Relaxed structures: P42/mnm MgTa2O6(100) on P42/ncm AuI(001)

2 cells of MgTa2O6(100) on 5 of AuI(001), with [001] along [120]; the film is strained by +4.2% and +1.6% in the plane and −2.9% along its normal. The learned potential PET-MAD placed the film on the substrate, for up to three pairs of terminations. DFT then relaxed up to 6 Å on each side of the interface, with the rest of the substrate held and the rest of the film rigid, and the same atoms of each slab alone.

The interface (30 Au, 30 I, 16 Mg, 96 O and 32 Ta atoms), relaxed in r2SCAN+rVV10:
204
Lattice="4.2777 8.5554 0 -8.5554 4.2777 0 0 0 53.76" pbc="T T F"
I -4.277 2.143 7.245
I 0 2.143 7.245
I -4.277 6.42 7.245
I 0 6.42 7.245
I -4.277 10.698 7.245
Au -5.343 3.21 9.41
Au -1.066 3.21 9.41
Au -7.489 5.349 9.409
Au -3.212 5.349 9.409
Au 1.066 5.349 9.409
Au -5.343 7.488 9.41
Au -1.066 7.488 9.41
Au 3.212 7.488 9.41
Au -3.212 9.627 9.409
Au 1.066 9.627 9.409
I -6.417 4.278 11.57
I -2.139 4.278 11.57
I 2.139 4.278 11.57
I -2.139 8.555 11.57
I 2.139 8.555 11.57
I -4.278 2.139 14.277
I 0 2.139 14.277
I -4.278 6.417 14.277
I 0 6.417 14.277
I -4.278 10.694 14.277
Au -1.069 1.069 16.423
Au -3.208 3.208 16.423
Au 1.069 3.208 16.423
Au -5.347 5.347 16.423
Au -1.069 5.347 16.423
Au -3.208 7.486 16.423
Au 1.069 7.486 16.423
Au -5.347 9.625 16.423
Au -1.069 9.625 16.423
Au -3.208 11.764 16.423
I -6.417 4.278 18.57
I -2.139 4.278 18.57
I 2.139 4.278 18.57
I -2.139 8.555 18.57
I 2.139 8.555 18.57
I -4.251 6.388 21.244
I -0.011 6.431 21.237
I 0.05 2.082 21.295
I -4.335 10.753 21.327
I 0.003 10.683 21.373
Au -1.034 3.187 23.407
Au -3.173 5.323 23.39
Au 1.065 5.363 23.373
Au -5.349 7.45 23.369
Au -1.075 7.487 23.393
Au -3.229 9.64 23.421
Au -5.347 3.216 23.514
Au -7.463 5.322 23.484
Au 3.188 7.521 23.518
Au 1.067 9.605 23.521
I -2.118 4.237 25.539
I -2.177 8.53 25.539
I -6.379 8.581 25.492
I -6.407 4.283 25.674
I 2.126 8.564 25.707
O 1.09 2.285 28.423
O -3.18 4.455 28.456
O 2.707 5.468 28.479
O -1.528 7.603 28.492
O -0.018 10.211 28.546
O -4.272 12.328 28.566
Mg 1.567 4.03 29.302
Mg -2.692 6.197 29.314
Ta 0.107 1.197 29.499
Ta -4.172 3.344 29.506
Ta 2.98 6.95 29.5
Ta -1.286 9.094 29.51
O 2.604 8.906 30.178
O -1.663 11.044 30.203
O -0.362 3.046 30.338
O -4.658 5.173 30.348
O 1.214 6.287 30.332
O -3.061 8.414 30.321
O -2.98 2.874 30.854
O -7.266 5.019 30.86
O -1.516 5.614 30.877
O -5.795 7.751 30.869
O -0.211 8.46 30.882
O -4.497 10.587 30.871
Ta -1.373 3.792 31.761
Ta -5.656 5.933 31.767
Ta 0.022 6.603 31.765
Ta -4.257 8.742 31.758
Mg 1.475 9.471 31.752
Mg -2.806 11.611 31.756
O 0.103 4.811 32.632
O -4.176 6.952 32.63
O -1.235 2.04 32.705
O -5.519 4.181 32.715
O 1.511 7.541 32.709
O -2.768 9.675 32.703
O -2.776 4.326 33.089
O -7.055 6.47 33.093
O -1.244 7.396 33.093
O -5.52 9.535 33.089
O 0.082 10.17 33.151
O -4.197 12.309 33.15
Mg 1.447 4.138 34.047
Mg -2.831 6.277 34.047
Ta 2.878 6.995 34.045
Ta -1.4 9.134 34.045
Ta 0.018 1.28 34.051
Ta -4.26 3.419 34.051
O -0.153 3.035 34.995
O -4.431 5.174 34.995
O 1.376 6.082 34.993
O -2.902 8.22 34.993
O 2.813 8.798 34.951
O -1.464 10.937 34.951
O -2.899 2.872 35.38
O -7.177 5.011 35.38
O -1.462 5.589 35.428
O -5.74 7.728 35.428
O -0.156 8.38 35.382
O -4.434 10.519 35.382
Ta -1.401 3.788 36.334
Ta -5.678 5.926 36.334
Ta 0.02 6.627 36.328
Ta -4.258 8.766 36.328
Mg 1.446 9.487 36.332
Mg -2.831 11.626 36.332
O 0.084 4.827 37.233
O -4.194 6.965 37.233
O -1.226 2.038 37.283
O -5.504 4.176 37.283
O 1.522 7.542 37.279
O -2.756 9.681 37.279
O -2.759 4.333 37.666
O -7.037 6.472 37.666
O -1.224 7.386 37.665
O -5.502 9.524 37.665
O 0.082 10.177 37.711
O -4.196 12.316 37.711
Ta 0.018 1.28 38.621
Ta -4.26 3.419 38.621
Mg 1.447 4.138 38.616
Mg -2.831 6.277 38.616
Ta 2.878 6.995 38.614
Ta -1.4 9.134 38.614
O 2.813 8.798 39.52
O -1.464 10.937 39.52
O -0.153 3.035 39.565
O -4.431 5.174 39.565
O 1.376 6.082 39.563
O -2.902 8.22 39.563
O -2.899 2.872 39.95
O -7.177 5.011 39.95
O -1.462 5.589 39.997
O -5.74 7.728 39.997
O -0.156 8.38 39.952
O -4.434 10.519 39.952
Ta -1.401 3.788 40.904
Ta -5.678 5.926 40.904
Ta 0.02 6.627 40.898
Ta -4.258 8.766 40.898
Mg 1.446 9.487 40.901
Mg -2.831 11.626 40.901
O 0.076 4.826 41.802
O -4.202 6.965 41.802
O -1.252 2.057 41.86
O -5.53 4.196 41.86
O 1.489 7.544 41.858
O -2.788 9.683 41.858
O -2.776 4.342 42.232
O -7.053 6.481 42.232
O -1.252 7.392 42.227
O -5.529 9.531 42.227
O 0.092 10.164 42.291
O -4.186 12.303 42.291
Ta 0.024 1.246 43.178
Ta -4.253 3.385 43.178
Mg 1.48 4.119 43.194
Mg -2.797 6.258 43.194
Ta 2.906 7.003 43.177
Ta -1.372 9.142 43.177
O -0.187 3.083 44.096
O -4.465 5.222 44.096
O 1.316 6.078 44.101
O -2.962 8.217 44.101
O 2.769 8.821 44.084
O -1.509 10.96 44.084
O -3.036 3.024 44.583
O -7.314 5.163 44.583
O -0.34 8.39 44.574
O -4.617 10.529 44.574
O -1.67 5.701 44.765
O -5.948 7.84 44.765
Ta -1.29 3.749 45.438
Ta -5.568 5.887 45.438
Ta 0.114 6.554 45.44
Ta -4.164 8.693 45.44
Mg 1.551 9.425 45.633
Mg -2.727 11.564 45.633
O -0.021 4.866 46.4
O -4.298 7.005 46.4
O -1.603 2.312 46.509
O -5.881 4.451 46.509
O 1.06 7.67 46.519
O -3.218 9.809 46.519

The strained slab of P42/mnm MgTa2O6(100) alone (16 Mg, 96 O and 32 Ta atoms), relaxed in r2SCAN+rVV10:
144
Lattice="4.2777 8.5554 0 -8.5554 4.2777 0 0 0 32" pbc="T T F"
O 1.108 2.312 6.965
O -3.17 4.451 6.965
O 2.708 5.511 6.963
O -1.57 7.65 6.963
O -0.004 10.214 7.07
O -4.282 12.353 7.07
Mg 1.603 4.064 7.819
Mg -2.675 6.203 7.819
Ta 0.124 1.21 8.026
Ta -4.154 3.349 8.026
Ta 2.999 6.959 8.024
Ta -1.279 9.097 8.024
O 2.622 8.901 8.718
O -1.656 11.039 8.718
O -0.365 3.034 8.872
O -4.643 5.173 8.872
O 1.245 6.252 8.869
O -3.033 8.391 8.869
O -2.971 2.876 9.38
O -7.248 5.014 9.38
O -1.499 5.613 9.389
O -5.777 7.752 9.389
O -0.192 8.434 9.379
O -4.47 10.573 9.379
Ta -1.366 3.793 10.289
Ta -5.644 5.932 10.289
Ta 0.037 6.598 10.286
Ta -4.241 8.737 10.286
Mg 1.487 9.468 10.278
Mg -2.791 11.607 10.278
O -1.229 2.042 11.237
O -5.507 4.18 11.237
O 0.107 4.811 11.163
O -4.171 6.95 11.163
O 1.521 7.541 11.233
O -2.757 9.68 11.233
O -2.769 4.33 11.613
O -7.046 6.469 11.613
O -1.233 7.397 11.612
O -5.511 9.536 11.612
O 0.091 10.168 11.671
O -4.187 12.307 11.67
Ta 0.028 1.277 12.575
Ta -4.249 3.416 12.575
Mg 1.458 4.136 12.57
Mg -2.82 6.274 12.57
Ta 2.889 6.993 12.568
Ta -1.389 9.132 12.568
O -0.142 3.033 13.518
O -4.42 5.171 13.518
O 1.387 6.079 13.516
O -2.891 8.218 13.516
O 2.824 8.795 13.474
O -1.454 10.934 13.474
O -2.888 2.869 13.903
O -7.166 5.008 13.903
O -0.145 8.377 13.905
O -4.423 10.516 13.905
O -1.451 5.587 13.951
O -5.729 7.726 13.951
Ta -1.39 3.785 14.857
Ta -5.667 5.924 14.857
Ta 0.031 6.625 14.852
Ta -4.247 8.764 14.852
Mg 1.457 9.484 14.855
Mg -2.82 11.623 14.855
O -1.216 2.035 15.806
O -5.493 4.174 15.806
O 0.095 4.824 15.756
O -4.183 6.963 15.756
O 1.533 7.54 15.803
O -2.745 9.679 15.803
O -2.748 4.331 16.189
O -7.026 6.47 16.189
O -1.213 7.383 16.188
O -5.491 9.522 16.188
O 0.093 10.175 16.234
O -4.185 12.314 16.234
Ta 0.028 1.277 17.144
Ta -4.249 3.416 17.144
Mg 1.458 4.136 17.139
Mg -2.82 6.274 17.139
Ta 2.889 6.993 17.138
Ta -1.389 9.132 17.138
O 2.824 8.795 18.043
O -1.454 10.934 18.043
O -0.142 3.033 18.088
O -4.42 5.171 18.088
O 1.387 6.079 18.086
O -2.891 8.218 18.086
O -2.888 2.869 18.473
O -7.166 5.008 18.473
O -1.451 5.587 18.52
O -5.729 7.726 18.52
O -0.145 8.377 18.475
O -4.423 10.516 18.475
Ta -1.39 3.785 19.427
Ta -5.667 5.924 19.427
Ta 0.031 6.625 19.421
Ta -4.247 8.764 19.421
Mg 1.457 9.484 19.424
Mg -2.82 11.623 19.424
O 0.087 4.824 20.325
O -4.191 6.963 20.325
O -1.241 2.055 20.383
O -5.519 4.193 20.383
O 1.5 7.541 20.381
O -2.777 9.68 20.381
O -2.765 4.339 20.755
O -7.042 6.478 20.755
O -1.241 7.39 20.75
O -5.518 9.529 20.75
O 0.103 10.162 20.814
O -4.175 12.3 20.814
Ta 0.035 1.244 21.702
Ta -4.243 3.383 21.702
Mg 1.491 4.117 21.718
Mg -2.786 6.256 21.718
Ta 2.917 7 21.701
Ta -1.361 9.139 21.701
O -0.176 3.081 22.62
O -4.454 5.22 22.62
O 1.327 6.076 22.625
O -2.951 8.214 22.625
O 2.78 8.819 22.608
O -1.498 10.957 22.608
O -3.025 3.022 23.107
O -7.303 5.161 23.107
O -0.329 8.388 23.097
O -4.606 10.527 23.097
O -1.66 5.699 23.288
O -5.937 7.838 23.288
Ta -1.279 3.746 23.961
Ta -5.557 5.885 23.961
Ta 0.124 6.552 23.963
Ta -4.153 8.691 23.963
Mg 1.562 9.423 24.157
Mg -2.716 11.561 24.157
O -0.01 4.864 24.923
O -4.288 7.003 24.923
O -1.593 2.31 25.032
O -5.87 4.449 25.032
O 1.071 7.667 25.042
O -3.207 9.806 25.042
